Relaxed surfaces of Ag3Zn4 (P63/m)

Miller indices refer to the conventional cell with roughly a = 7.5 Å, c = 4.6 Å. A slab's termination, or an adsorbate's site, needn't be the most stable one. Unless it was free, the lattice is the bulk crystal's, which may come from another functional.

A (0001) slab (12 Ag and 16 Zn atoms), relaxed in RPBE:
28
Lattice="7.6431 0 0 -3.8215 6.6191 0 0 0 21.3303" pbc="T T F"
Ag 4.445 0.561 7.126
Zn -0.564 1.558 7.051
Ag 2.085 2.489 7.126
Ag 4.935 3.568 7.126
Zn 0 4.413 7.064
Zn 2.754 5.351 7.051
Zn -2.19 6.329 7.051
Zn 3.822 2.206 9.423
Zn 6.046 0.305 9.47
Zn 1.063 1.231 9.47
Ag -1.032 3.048 9.534
Ag 1.698 4.201 9.534
Zn 4.356 5.083 9.47
Ag -0.665 5.989 9.534
Ag 4.487 0.63 11.797
Ag 2.124 2.418 11.797
Ag 4.854 3.571 11.797
Zn -0.534 1.536 11.86
Zn 0 4.413 11.907
Zn 2.759 5.388 11.86
Zn -2.224 6.314 11.86
Ag -1.113 3.051 14.205
Ag 1.736 4.13 14.205
Ag -0.623 6.058 14.205
Zn 6.011 0.29 14.279
Zn 1.067 1.268 14.279
Zn 3.822 2.206 14.267
Zn 4.386 5.061 14.279

A (0001) slab with H added as an adsorbate (12 Ag, 1 H and 16 Zn atoms), relaxed in RPBE with the first 14 atoms held:
29
Lattice="7.6431 0 0 -3.8215 6.6191 0 0 0 21.3303" pbc="T T F"
Zn -0.564 1.558 5.801
Zn 0 4.413 5.814
Zn 2.754 5.351 5.801
Zn -2.19 6.329 5.801
Ag 4.445 0.561 5.876
Ag 2.085 2.489 5.876
Ag 4.935 3.568 5.876
Zn 6.046 0.305 8.22
Zn 1.063 1.231 8.22
Zn 3.822 2.206 8.173
Zn 4.356 5.083 8.22
Ag -1.032 3.048 8.284
Ag 1.698 4.201 8.284
Ag -0.665 5.989 8.284
Ag 2.128 2.426 10.488
Ag 4.475 0.656 10.554
Zn -0.509 1.513 10.615
Ag 4.826 3.584 10.555
Zn 2.732 5.381 10.609
Zn -2.202 6.333 10.604
Zn 0.007 4.358 10.653
Ag -1.128 3.014 12.92
Ag -0.607 5.953 12.904
Zn 5.966 0.273 13.037
Zn 0.989 1.135 12.994
Zn 3.881 2.143 12.963
Ag 1.752 4.157 12.958
Zn 4.407 5.046 12.992
H 2.193 2.332 13.724

A (0001) slab with H added as an adsorbate (12 Ag, 1 H and 16 Zn atoms), relaxed in RPBE with the first 14 atoms held:
29
Lattice="7.6431 0 0 -3.8215 6.6191 0 0 0 21.3303" pbc="T T F"
Zn -0.564 1.558 5.801
Zn 0 4.413 5.814
Zn 2.754 5.351 5.801
Zn -2.19 6.329 5.801
Ag 4.445 0.561 5.876
Ag 2.085 2.489 5.876
Ag 4.935 3.568 5.876
Zn 6.046 0.305 8.22
Zn 1.063 1.231 8.22
Zn 3.822 2.206 8.173
Zn 4.356 5.083 8.22
Ag -1.032 3.048 8.284
Ag 1.698 4.201 8.284
Ag -0.665 5.989 8.284
Ag 2.171 2.454 10.546
Zn 2.786 5.393 10.51
Ag 4.496 0.595 10.566
Zn -0.532 1.532 10.639
Ag 4.886 3.59 10.576
Zn -2.248 6.35 10.642
Zn 0.038 4.408 10.666
Zn 5.954 0.408 13.033
Zn 1.13 1.321 12.995
Zn 3.866 2.203 12.968
Ag -1.042 3.062 13.002
Ag 1.735 4.13 12.962
Ag -0.614 6.078 12.967
Zn 4.568 4.966 13.077
H 2.927 5.494 13.716

A (0001) slab with H added as an adsorbate (12 Ag, 1 H and 16 Zn atoms), relaxed in RPBE with the first 14 atoms held:
29
Lattice="7.6431 0 0 -3.8215 6.6191 0 0 0 21.3303" pbc="T T F"
Zn -0.564 1.558 5.801
Zn 0 4.413 5.814
Zn 2.754 5.351 5.801
Zn -2.19 6.329 5.801
Ag 4.445 0.561 5.876
Ag 2.085 2.489 5.876
Ag 4.935 3.568 5.876
Zn 6.046 0.305 8.22
Zn 1.063 1.231 8.22
Zn 3.822 2.206 8.173
Zn 4.356 5.083 8.22
Ag -1.032 3.048 8.284
Ag 1.698 4.201 8.284
Ag -0.665 5.989 8.284
Zn -0.535 1.534 10.536
Zn 2.761 5.389 10.536
Zn -2.225 6.316 10.536
Ag 4.477 0.644 10.634
Ag 2.141 2.42 10.634
Ag 4.847 3.555 10.634
Zn 0 4.413 10.585
Ag -0.991 3.023 12.885
Ag 1.699 4.249 12.885
Ag -0.708 5.966 12.885
Zn 6.065 0.302 12.982
Zn 1.051 1.216 12.982
Zn 3.822 2.206 12.957
Zn 4.349 5.101 12.982
H 3.822 2.206 14.54

A (0001) slab with O2H added as an adsorbate (12 Ag, 1 H, 2 O and 16 Zn atoms), relaxed in RPBE with the first 14 atoms held:
31
Lattice="7.6431 0 0 -3.8215 6.6191 0 0 0 21.3303" pbc="T T F"
Zn -0.564 1.558 5.801
Zn 0 4.413 5.814
Zn 2.754 5.351 5.801
Zn -2.19 6.329 5.801
Ag 4.445 0.561 5.876
Ag 2.085 2.489 5.876
Ag 4.935 3.568 5.876
Zn 6.046 0.305 8.22
Zn 1.063 1.231 8.22
Zn 3.822 2.206 8.173
Zn 4.356 5.083 8.22
Ag -1.032 3.048 8.284
Ag 1.698 4.201 8.284
Ag -0.665 5.989 8.284
Ag 4.503 0.658 10.509
Ag 2.134 2.391 10.517
Ag 4.822 3.57 10.511
Zn 0.005 4.417 10.589
Zn -0.512 1.513 10.665
Zn 2.771 5.421 10.668
Zn -2.251 6.307 10.668
Ag -1.107 3.121 12.898
Ag 1.7 4.099 12.907
Ag -0.555 6.041 12.907
Zn 5.812 0.406 13.038
Zn 4.419 4.845 13.033
Zn 1.256 1.394 13.06
Zn 3.824 2.216 13.131
O -0.002 0.006 14.115
O 0.083 0.12 15.648
H 3.312 6.002 15.897

A (0001) slab with O2H added as an adsorbate (12 Ag, 1 H, 2 O and 16 Zn atoms), relaxed in RPBE with the first 14 atoms held:
31
Lattice="7.6431 0 0 -3.8215 6.6191 0 0 0 21.3303" pbc="T T F"
Zn -0.564 1.558 5.801
Zn 0 4.413 5.814
Zn 2.754 5.351 5.801
Zn -2.19 6.329 5.801
Ag 4.445 0.561 5.876
Ag 2.085 2.489 5.876
Ag 4.935 3.568 5.876
Zn 6.046 0.305 8.22
Zn 1.063 1.231 8.22
Zn 3.822 2.206 8.173
Zn 4.356 5.083 8.22
Ag -1.032 3.048 8.284
Ag 1.698 4.201 8.284
Ag -0.665 5.989 8.284
Ag 4.512 0.672 10.52
Zn -0.504 1.538 10.559
Ag 2.155 2.43 10.563
Zn -0.042 4.45 10.596
Zn 2.779 5.385 10.583
Zn -2.225 6.315 10.594
Ag 4.86 3.592 10.662
Ag 1.67 4.208 12.829
Ag -0.935 3.002 12.857
Ag -0.617 6.059 12.893
Zn 5.995 0.317 12.955
Zn 1.158 1.303 13.049
Zn 3.801 2.11 13.011
Zn 4.314 5.323 13.077
O 4.501 3.631 14.258
O 3.894 3.74 15.648
H 4.71 3.627 16.171

A (0001) slab with OH added as an adsorbate (12 Ag, 1 H, 1 O and 16 Zn atoms), relaxed in RPBE with the first 14 atoms held:
30
Lattice="7.6431 0 0 -3.8215 6.6191 0 0 0 21.3303" pbc="T T F"
Zn -0.564 1.558 5.801
Zn 0 4.413 5.814
Zn 2.754 5.351 5.801
Zn -2.19 6.329 5.801
Ag 4.445 0.561 5.876
Ag 2.085 2.489 5.876
Ag 4.935 3.568 5.876
Zn 6.046 0.305 8.22
Zn 1.063 1.231 8.22
Zn 3.822 2.206 8.173
Zn 4.356 5.083 8.22
Ag -1.032 3.048 8.284
Ag 1.698 4.201 8.284
Ag -0.665 5.989 8.284
Ag 4.51 0.662 10.519
Ag 2.139 2.385 10.52
Ag 4.816 3.576 10.52
Zn -0.001 4.414 10.577
Zn -0.513 1.518 10.663
Zn 2.765 5.419 10.66
Zn -2.254 6.307 10.66
Ag -1.111 3.109 12.903
Ag 1.685 4.113 12.899
Ag -0.582 6.032 12.9
Zn 5.781 0.398 13.059
Zn 1.266 1.418 13.059
Zn 3.818 2.212 13.14
Zn 4.408 4.818 13.057
O 7.641 0.003 14.072
H 7.641 0.001 15.048

A (0001) slab with OH added as an adsorbate (12 Ag, 1 H, 1 O and 16 Zn atoms), relaxed in RPBE with the first 14 atoms held:
30
Lattice="7.6431 0 0 -3.8215 6.6191 0 0 0 21.3303" pbc="T T F"
Zn -0.564 1.558 5.801
Zn 0 4.413 5.814
Zn 2.754 5.351 5.801
Zn -2.19 6.329 5.801
Ag 4.445 0.561 5.876
Ag 2.085 2.489 5.876
Ag 4.935 3.568 5.876
Zn 6.046 0.305 8.22
Zn 1.063 1.231 8.22
Zn 3.822 2.206 8.173
Zn 4.356 5.083 8.22
Ag -1.032 3.048 8.284
Ag 1.698 4.201 8.284
Ag -0.665 5.989 8.284
Ag 4.518 0.674 10.52
Zn -0.499 1.541 10.567
Ag 2.166 2.429 10.56
Ag 4.877 3.585 10.627
Zn -0.041 4.45 10.605
Zn 2.783 5.372 10.589
Zn -2.227 6.31 10.605
Ag 1.671 4.207 12.837
Zn 5.975 0.316 12.947
Ag -0.922 2.987 12.875
Ag -0.617 6.055 12.898
Zn 3.786 2.106 12.992
Zn 1.165 1.307 13.052
Zn 4.299 5.352 13.079
O 4.489 3.638 14.199
H 4.245 3.653 15.141

A (0001) slab with H added as an adsorbate (12 Ag, 1 H and 16 Zn atoms), relaxed in r2SCAN with the first 14 atoms held:
29
Lattice="7.4357 0 0 -3.7179 6.4395 0 0 0 21.1359" pbc="T T F"
Zn -0.542 1.502 5.847
Zn 0 4.293 5.849
Zn 2.688 5.219 5.847
Zn -2.146 6.158 5.847
Ag 4.316 0.546 5.904
Ag 2.033 2.429 5.904
Ag 4.805 3.464 5.904
Zn 3.718 2.147 8.119
Zn 5.888 0.304 8.162
Zn 1.037 1.188 8.162
Ag -0.997 2.961 8.221
Ag 1.652 4.096 8.221
Zn 4.229 4.948 8.162
Ag -0.655 5.822 8.221
Ag 4.371 0.646 10.415
Ag 2.072 2.351 10.361
Ag 4.689 3.497 10.416
Zn -0.479 1.474 10.473
Zn 0.008 4.247 10.508
Zn 2.658 5.246 10.47
Zn -2.145 6.155 10.47
Ag -1.1 2.95 12.7
Ag 1.701 4.036 12.731
Ag -0.577 5.811 12.68
Zn 5.838 0.272 12.79
Zn 0.965 1.116 12.767
Zn 3.786 2.096 12.758
Zn 4.279 4.936 12.752
H 2.147 2.244 13.524

A (0001) slab with H added as an adsorbate (12 Ag, 1 H and 16 Zn atoms), relaxed in r2SCAN with the first 14 atoms held:
29
Lattice="7.4357 0 0 -3.7179 6.4395 0 0 0 21.1359" pbc="T T F"
Zn -0.542 1.502 5.847
Zn 0 4.293 5.849
Zn 2.688 5.219 5.847
Zn -2.146 6.158 5.847
Ag 4.316 0.546 5.904
Ag 2.033 2.429 5.904
Ag 4.805 3.464 5.904
Zn 3.718 2.147 8.119
Zn 5.888 0.304 8.162
Zn 1.037 1.188 8.162
Ag -0.997 2.961 8.221
Ag 1.652 4.096 8.221
Zn 4.229 4.948 8.162
Ag -0.655 5.822 8.221
Ag 4.384 0.629 10.359
Ag 2.093 2.363 10.424
Ag 4.789 3.514 10.442
Zn -0.5 1.507 10.481
Zn 0.026 4.294 10.509
Zn 2.669 5.209 10.485
Zn -2.2 6.178 10.459
Zn 5.837 0.281 12.722
Zn 3.791 2.149 12.723
Ag -0.604 5.93 12.677
Zn 1.016 1.168 12.8
Ag -1.09 3.018 12.798
Ag 1.724 4.052 12.785
Zn 4.268 4.962 12.8
H 0.657 2.691 13.639

A (0001) slab with H added as an adsorbate (12 Ag, 1 H and 16 Zn atoms), relaxed in r2SCAN with the first 14 atoms held:
29
Lattice="7.4357 0 0 -3.7179 6.4395 0 0 0 21.1359" pbc="T T F"
Zn -0.542 1.502 5.847
Zn 0 4.293 5.849
Zn 2.688 5.219 5.847
Zn -2.146 6.158 5.847
Ag 4.316 0.546 5.904
Ag 2.033 2.429 5.904
Ag 4.805 3.464 5.904
Zn 3.718 2.147 8.119
Zn 5.888 0.304 8.162
Zn 1.037 1.188 8.162
Ag -0.997 2.961 8.221
Ag 1.652 4.096 8.221
Zn 4.229 4.948 8.162
Ag -0.655 5.822 8.221
Ag 4.378 0.617 10.409
Ag 2.103 2.352 10.396
Zn 2.671 5.266 10.445
Zn -2.186 6.148 10.415
Zn -0.507 1.497 10.475
Ag 4.728 3.486 10.453
Zn 0.01 4.253 10.517
Zn 1.1 1.228 12.739
Ag -1.033 2.975 12.742
Ag 1.698 4.014 12.729
Ag -0.627 5.816 12.66
Zn 5.911 0.229 12.758
Zn 3.648 2.135 12.764
Zn 4.241 4.977 12.757
H 5.156 1.624 13.603

A (0001) slab with H added as an adsorbate (12 Ag, 1 H and 16 Zn atoms), relaxed in r2SCAN with the first 14 atoms held:
29
Lattice="7.4357 0 0 -3.7179 6.4395 0 0 0 21.1359" pbc="T T F"
Zn -0.542 1.502 5.847
Zn 0 4.293 5.849
Zn 2.688 5.219 5.847
Zn -2.146 6.158 5.847
Ag 4.316 0.546 5.904
Ag 2.033 2.429 5.904
Ag 4.805 3.464 5.904
Zn 3.718 2.147 8.119
Zn 5.888 0.304 8.162
Zn 1.037 1.188 8.162
Ag -0.997 2.961 8.221
Ag 1.652 4.096 8.221
Zn 4.229 4.948 8.162
Ag -0.655 5.822 8.221
Zn -0.513 1.489 10.417
Zn 2.685 5.251 10.417
Zn -2.172 6.139 10.417
Ag 4.368 0.627 10.466
Ag 2.076 2.343 10.466
Ag 4.709 3.47 10.466
Zn 0 4.293 10.456
Zn 5.899 0.273 12.738
Zn 1.005 1.194 12.738
Zn 3.718 2.147 12.725
Ag -1.007 2.961 12.674
Ag 1.657 4.087 12.674
Zn 4.249 4.972 12.738
Ag -0.65 5.831 12.674
H 3.718 2.147 14.288

A (0001) slab with O2H added as an adsorbate (12 Ag, 1 H, 2 O and 16 Zn atoms), relaxed in r2SCAN with the first 14 atoms held:
31
Lattice="7.4357 0 0 -3.7179 6.4395 0 0 0 21.1359" pbc="T T F"
Zn -0.542 1.502 5.847
Zn 0 4.293 5.849
Zn 2.688 5.219 5.847
Zn -2.146 6.158 5.847
Ag 4.316 0.546 5.904
Ag 2.033 2.429 5.904
Ag 4.805 3.464 5.904
Zn 3.718 2.147 8.119
Zn 5.888 0.304 8.162
Zn 1.037 1.188 8.162
Ag -0.997 2.961 8.221
Ag 1.652 4.096 8.221
Zn 4.229 4.948 8.162
Ag -0.655 5.822 8.221
Ag 4.383 0.643 10.374
Ag 2.077 2.321 10.382
Ag 4.687 3.475 10.375
Zn -0.487 1.467 10.525
Zn 0.003 4.297 10.461
Zn 2.694 5.286 10.522
Zn -2.2 6.129 10.527
Ag -1.074 3.031 12.686
Ag 1.65 3.994 12.687
Ag -0.55 5.875 12.692
Zn 5.637 0.406 12.806
Zn 1.238 1.363 12.837
Zn 4.293 4.695 12.798
Zn 3.718 2.158 12.959
O 3.708 6.433 13.79
O 0.036 0.042 15.276
H 3.155 5.751 15.49

A (0001) slab with O2H added as an adsorbate (12 Ag, 1 H, 2 O and 16 Zn atoms), relaxed in r2SCAN with the first 14 atoms held:
31
Lattice="7.4357 0 0 -3.7179 6.4395 0 0 0 21.1359" pbc="T T F"
Zn -0.542 1.502 5.847
Zn 0 4.293 5.849
Zn 2.688 5.219 5.847
Zn -2.146 6.158 5.847
Ag 4.316 0.546 5.904
Ag 2.033 2.429 5.904
Ag 4.805 3.464 5.904
Zn 3.718 2.147 8.119
Zn 5.888 0.304 8.162
Zn 1.037 1.188 8.162
Ag -0.997 2.961 8.221
Ag 1.652 4.096 8.221
Zn 4.229 4.948 8.162
Ag -0.655 5.822 8.221
Ag 4.399 0.65 10.388
Zn -0.481 1.488 10.425
Ag 2.098 2.35 10.429
Ag 4.731 3.489 10.506
Zn -0.029 4.321 10.47
Zn 2.698 5.232 10.462
Zn -2.172 6.128 10.459
Ag 1.633 4.064 12.648
Zn 5.825 0.298 12.731
Ag -0.924 2.914 12.661
Ag -0.598 5.869 12.681
Zn 1.118 1.26 12.821
Zn 3.684 2.018 12.791
Zn 4.193 5.197 12.819
O 4.37 3.538 13.945
O 3.663 3.664 15.249
H 4.419 3.577 15.845

A (0001) slab with O2H added as an adsorbate (12 Ag, 1 H, 2 O and 16 Zn atoms), relaxed in r2SCAN with the first 14 atoms held:
31
Lattice="7.4357 0 0 -3.7179 6.4395 0 0 0 21.1359" pbc="T T F"
Zn -0.542 1.502 5.847
Zn 0 4.293 5.849
Zn 2.688 5.219 5.847
Zn -2.146 6.158 5.847
Ag 4.316 0.546 5.904
Ag 2.033 2.429 5.904
Ag 4.805 3.464 5.904
Zn 3.718 2.147 8.119
Zn 5.888 0.304 8.162
Zn 1.037 1.188 8.162
Ag -0.997 2.961 8.221
Ag 1.652 4.096 8.221
Zn 4.229 4.948 8.162
Ag -0.655 5.822 8.221
Ag 4.397 0.649 10.389
Zn -0.483 1.499 10.443
Ag 2.107 2.341 10.429
Zn -2.176 6.122 10.448
Ag 4.741 3.482 10.493
Zn -0.024 4.316 10.473
Zn 2.703 5.238 10.453
Ag 1.643 4.073 12.637
Zn 5.8 0.301 12.725
Ag -0.899 2.909 12.666
Ag -0.605 5.875 12.674
Zn 1.121 1.23 12.796
Zn 3.678 2.04 12.818
Zn 4.188 5.172 12.797
O 4.072 3.592 14.049
O 5.334 3.285 14.82
H -1.964 4.129 15.277

A (12-30) slab (24 Ag and 32 Zn atoms), relaxed in r2SCAN:
56
Lattice="4.4906 0 0 0 19.673 0 0 0 22.7241" pbc="T T F"
Ag 1.123 1.389 7.303
Ag 1.123 4.305 7.448
Zn 1.123 12.662 7.437
Zn 1.123 15.407 7.447
Zn 1.123 18.247 7.445
Zn 1.123 7.033 7.488
Ag 1.123 9.769 7.461
Zn 3.368 2.84 7.844
Zn 3.368 14.053 7.757
Zn 3.368 5.68 7.871
Zn 3.368 8.384 7.948
Ag 3.368 11.366 7.978
Ag 3.368 16.75 7.952
Ag 3.368 19.621 8.131
Ag 1.123 2.702 9.81
Zn 1.123 5.633 9.799
Zn 1.123 8.414 9.801
Zn 1.123 11.238 9.768
Ag 1.123 14.067 9.813
Zn 1.123 19.668 9.816
Ag 1.123 16.925 9.861
Ag 3.368 4.284 10.377
Zn 3.368 7.019 10.427
Zn 3.368 1.376 10.506
Ag 3.368 9.746 10.454
Zn 3.368 15.463 10.538
Zn 3.368 18.295 10.533
Ag 3.368 12.631 10.578
Ag 1.123 7.042 12.146
Zn 1.123 1.378 12.191
Zn 1.123 4.21 12.187
Zn 1.123 18.297 12.218
Ag 1.123 9.927 12.27
Zn 1.123 12.654 12.297
Ag 1.123 15.389 12.347
Zn 3.368 0.005 12.908
Ag 3.368 2.748 12.863
Ag 3.368 5.606 12.911
Zn 3.368 11.259 12.923
Zn 3.368 14.04 12.925
Ag 3.368 16.971 12.914
Zn 3.368 8.435 12.956
Ag 1.123 0.052 14.593
Ag 1.123 8.307 14.746
Ag 1.123 2.923 14.772
Zn 1.123 11.289 14.776
Zn 1.123 13.993 14.853
Zn 1.123 16.833 14.88
Zn 1.123 5.62 14.967
Zn 3.368 12.64 15.236
Zn 3.368 1.426 15.279
Zn 3.368 4.266 15.277
Zn 3.368 7.011 15.287
Ag 3.368 9.904 15.263
Ag 3.368 15.368 15.276
Ag 3.368 18.284 15.421

A (12-30) slab with H added as an adsorbate (48 Ag, 1 H and 64 Zn atoms), relaxed in r2SCAN with the first 56 atoms held:
113
Lattice="8.9812 0 0 0 19.673 0 0 0 22.7241" pbc="T T F"
Ag 1.123 1.389 6.053
Ag 5.613 1.389 6.053
Ag 1.123 4.305 6.198
Ag 5.613 4.305 6.198
Zn 1.123 7.033 6.238
Zn 5.613 7.033 6.238
Ag 1.123 9.769 6.211
Ag 5.613 9.769 6.211
Zn 1.123 12.662 6.187
Zn 5.613 12.662 6.187
Zn 1.123 15.407 6.197
Zn 5.613 15.407 6.197
Zn 1.123 18.247 6.195
Zn 5.613 18.247 6.195
Zn 3.368 14.053 6.507
Zn 7.859 14.053 6.507
Zn 3.368 2.84 6.594
Zn 7.859 2.84 6.594
Zn 3.368 5.68 6.621
Zn 7.859 5.68 6.621
Zn 3.368 8.384 6.698
Zn 7.859 8.384 6.698
Ag 3.368 11.366 6.728
Ag 7.859 11.366 6.728
Ag 3.368 16.75 6.702
Ag 7.859 16.75 6.702
Ag 3.368 19.621 6.881
Ag 7.859 19.621 6.881
Zn 1.123 5.633 8.549
Zn 5.613 5.633 8.549
Zn 1.123 11.238 8.518
Zn 5.613 11.238 8.518
Ag 1.123 2.702 8.56
Ag 5.613 2.702 8.56
Zn 1.123 8.414 8.551
Zn 5.613 8.414 8.551
Ag 1.123 14.067 8.563
Ag 5.613 14.067 8.563
Ag 1.123 16.925 8.611
Ag 5.613 16.925 8.611
Zn 1.123 19.668 8.566
Zn 5.613 19.668 8.566
Ag 3.368 4.284 9.127
Ag 7.859 4.284 9.127
Zn 3.368 7.019 9.177
Zn 7.859 7.019 9.177
Ag 3.368 9.746 9.204
Ag 7.859 9.746 9.204
Zn 3.368 1.376 9.256
Zn 7.859 1.376 9.256
Ag 3.368 12.631 9.328
Ag 7.859 12.631 9.328
Zn 3.368 15.463 9.288
Zn 7.859 15.463 9.288
Zn 3.368 18.295 9.283
Zn 7.859 18.295 9.283
Zn 1.122 4.218 10.914
Zn 5.615 4.222 10.918
Ag 5.612 7.044 10.883
Ag 1.123 7.055 10.879
Zn 1.125 1.371 10.966
Zn 5.614 1.373 10.961
Ag 1.122 9.935 11.015
Ag 5.614 9.912 11.006
Zn 5.609 12.634 11.002
Zn 1.117 18.289 10.986
Zn 5.608 18.294 10.969
Zn 1.119 12.669 11.057
Ag 1.116 15.408 11.117
Ag 5.598 15.391 11.096
Ag 3.374 2.771 11.582
Ag 7.859 2.769 11.583
Ag 7.861 5.617 11.649
Zn 3.368 11.237 11.643
Zn 7.856 11.24 11.642
Zn 7.847 14.027 11.647
Zn 3.374 0.016 11.686
Zn 7.864 0.013 11.674
Ag 3.364 5.616 11.651
Zn 3.369 8.43 11.686
Zn 7.86 8.429 11.686
Zn 3.364 14.024 11.653
Ag 3.358 16.975 11.668
Ag 7.846 16.967 11.651
Ag 1.144 0.14 13.378
Ag 5.648 0.065 13.373
Ag 1.133 2.963 13.523
Ag 5.62 2.958 13.511
Ag 1.13 8.298 13.482
Ag 5.62 8.306 13.48
Zn 5.621 11.266 13.527
Zn 1.133 11.313 13.562
Zn 5.618 13.93 13.565
Zn 5.643 16.863 13.588
Zn 1.139 13.999 13.704
Zn 1.142 16.656 13.713
Zn 1.132 5.62 13.811
Zn 5.622 5.626 13.82
Zn 3.414 1.487 14.001
Zn 7.846 1.498 14
Zn 3.38 4.293 14.04
Zn 7.868 4.295 14.039
Zn 3.377 7.014 14.032
Zn 7.867 7.014 14.032
Ag 3.367 9.897 13.991
Ag 7.875 9.896 13.989
Zn 3.38 12.612 13.96
Zn 7.87 12.608 13.957
Ag 3.439 15.348 14.008
Ag 7.817 15.326 13.997
Ag 3.39 18.273 14.156
Ag 7.902 18.261 14.159
H 0.917 18.248 14.517

A (12-30) slab with H added as an adsorbate (48 Ag, 1 H and 64 Zn atoms), relaxed in r2SCAN with the first 56 atoms held:
113
Lattice="8.9812 0 0 0 19.673 0 0 0 22.7241" pbc="T T F"
Ag 1.123 1.389 6.053
Ag 5.613 1.389 6.053
Ag 1.123 4.305 6.198
Ag 5.613 4.305 6.198
Zn 1.123 7.033 6.238
Zn 5.613 7.033 6.238
Ag 1.123 9.769 6.211
Ag 5.613 9.769 6.211
Zn 1.123 12.662 6.187
Zn 5.613 12.662 6.187
Zn 1.123 15.407 6.197
Zn 5.613 15.407 6.197
Zn 1.123 18.247 6.195
Zn 5.613 18.247 6.195
Zn 3.368 14.053 6.507
Zn 7.859 14.053 6.507
Zn 3.368 2.84 6.594
Zn 7.859 2.84 6.594
Zn 3.368 5.68 6.621
Zn 7.859 5.68 6.621
Zn 3.368 8.384 6.698
Zn 7.859 8.384 6.698
Ag 3.368 11.366 6.728
Ag 7.859 11.366 6.728
Ag 3.368 16.75 6.702
Ag 7.859 16.75 6.702
Ag 3.368 19.621 6.881
Ag 7.859 19.621 6.881
Zn 1.123 5.633 8.549
Zn 5.613 5.633 8.549
Zn 1.123 11.238 8.518
Zn 5.613 11.238 8.518
Ag 1.123 2.702 8.56
Ag 5.613 2.702 8.56
Zn 1.123 8.414 8.551
Zn 5.613 8.414 8.551
Ag 1.123 14.067 8.563
Ag 5.613 14.067 8.563
Ag 1.123 16.925 8.611
Ag 5.613 16.925 8.611
Zn 1.123 19.668 8.566
Zn 5.613 19.668 8.566
Ag 3.368 4.284 9.127
Ag 7.859 4.284 9.127
Zn 3.368 7.019 9.177
Zn 7.859 7.019 9.177
Ag 3.368 9.746 9.204
Ag 7.859 9.746 9.204
Zn 3.368 1.376 9.256
Zn 7.859 1.376 9.256
Ag 3.368 12.631 9.328
Ag 7.859 12.631 9.328
Zn 3.368 15.463 9.288
Zn 7.859 15.463 9.288
Zn 3.368 18.295 9.283
Zn 7.859 18.295 9.283
Zn 1.106 1.383 10.935
Zn 5.592 1.383 10.948
Zn 1.117 4.21 10.929
Zn 5.601 4.209 10.923
Ag 1.122 7.034 10.881
Ag 5.605 7.037 10.88
Ag 1.121 9.907 11.016
Ag 5.604 9.908 11.019
Zn 1.127 12.629 11.01
Zn 5.606 12.632 11.028
Zn 1.134 18.278 10.989
Zn 5.618 18.293 10.966
Ag 1.129 15.382 11.124
Ag 5.639 15.371 11.096
Ag 3.346 2.747 11.617
Ag 7.84 2.762 11.608
Zn 7.851 11.227 11.647
Ag 3.395 16.95 11.615
Zn 7.828 0.025 11.656
Ag 3.366 5.597 11.661
Ag 7.853 5.605 11.652
Zn 3.353 8.415 11.697
Zn 7.847 8.409 11.685
Zn 3.361 11.246 11.663
Zn 3.372 14.034 11.679
Zn 7.854 13.997 11.66
Ag 7.867 16.975 11.661
Zn 3.344 19.67 11.679
Ag 1.068 0.091 13.325
Ag 5.565 0.054 13.339
Ag 1.08 2.939 13.543
Ag 5.576 2.93 13.539
Ag 1.08 8.277 13.488
Ag 5.569 8.275 13.486
Zn 1.073 11.249 13.546
Zn 1.002 16.834 13.544
Zn 5.598 16.826 13.546
Zn 5.562 11.271 13.551
Zn 1.062 13.904 13.568
Zn 5.562 13.959 13.627
Zn 5.571 5.602 13.835
Zn 1.084 5.604 13.882
Zn 3.326 1.439 14.028
Zn 7.8 1.441 14.015
Zn 7.815 4.274 14.049
Zn 3.321 6.986 14.04
Zn 7.814 6.989 14.039
Ag 3.324 9.874 14.001
Ag 7.806 9.874 13.987
Zn 3.307 12.598 13.98
Zn 7.791 12.592 13.97
Ag 3.333 15.324 14.034
Ag 7.803 15.335 13.992
Zn 3.328 4.26 14.052
Ag 3.328 18.318 14.16
Ag 7.804 18.293 14.16
H 2.35 16.784 14.739
